Relaxed point defects in CoNiSi4 (P4/mmm)

Each is one defect in a periodic cell, named by the atoms that it adds and removes. Nearby atoms may have rearranged, and its site needn't be the most stable one. Unless it was free, the lattice is the bulk crystal's, which may come from another functional.

One interstitial O atom (Co12Ni12OSi48), relaxed in PBEsol with the lattice free:
73
Lattice="7.5712 0 5.3803 7.5712 0 -5.3803 0 11.3177 0" pbc="T T T"
Si 7.301 1.879 -4.269
Si 7.585 5.653 -4.066
Si 7.585 9.423 -4.066
Ni 5.44 1.879 -2.693
O 7.869 1.879 -2.693
Ni 9.742 1.879 -2.693
Ni 5.701 5.676 -2.693
Ni 9.467 5.657 -2.693
Ni 5.701 9.4 -2.693
Ni 9.467 9.42 -2.693
Si 3.716 1.879 -1.262
Si 11.445 1.879 -1.281
Si 1.9 3.779 -1.321
Si 5.653 3.791 -1.345
Si 9.522 3.773 -1.302
Si 13.255 3.78 -1.324
Si 3.794 5.672 -1.337
Si 7.585 5.653 -1.321
Si 11.356 5.653 -1.323
Si 1.895 7.538 -1.322
Si 5.691 7.538 -1.313
Si 9.465 7.538 -1.324
Si 13.252 7.538 -1.325
Si 3.794 9.404 -1.337
Si 7.585 9.423 -1.321
Si 11.356 9.424 -1.323
Si 1.9 11.298 -1.321
Si 5.653 11.285 -1.345
Si 9.522 11.304 -1.302
Si 13.255 11.296 -1.324
Si 7.301 1.879 -1.117
Co 0.008 -0.001 0
Co 7.579 -0.001 -0.007
Co 0.008 3.76 0
Co 3.81 3.795 -0.026
Co 7.579 3.76 -0.007
Co 11.381 3.795 0.019
Co 3.786 7.538 -0.002
Co 7.577 7.538 0.003
Co 11.358 7.538 -0.005
Co 3.809 11.282 -0.026
Co 11.381 11.282 0.019
Si 3.874 1.879 1.275
Si 11.287 1.879 1.255
Si 1.95 3.773 1.296
Si 5.684 3.78 1.317
Si 9.471 3.779 1.315
Si 13.224 3.791 1.339
Si 3.785 5.653 1.317
Si 7.57 5.657 1.32
Si 11.366 5.672 1.33
Si 1.894 7.538 1.317
Si 5.681 7.538 1.319
Si 9.466 7.538 1.316
Si 13.262 7.538 1.307
Si 3.785 9.424 1.317
Si 7.57 9.42 1.32
Si 11.366 9.404 1.33
Si 1.95 11.304 1.296
Si 5.684 11.296 1.317
Si 9.471 11.298 1.315
Si 13.224 11.285 1.339
Si 7.605 1.879 1.363
Ni 5.722 1.879 2.687
Ni 9.484 1.879 2.687
Ni 5.677 5.655 2.687
Ni 9.462 5.655 2.687
Ni 5.677 9.422 2.687
Ni 9.462 9.421 2.687
Si 7.605 1.879 4.01
Si 7.57 5.657 4.054
Si 7.57 9.42 4.054
Co 7.577 7.538 5.371
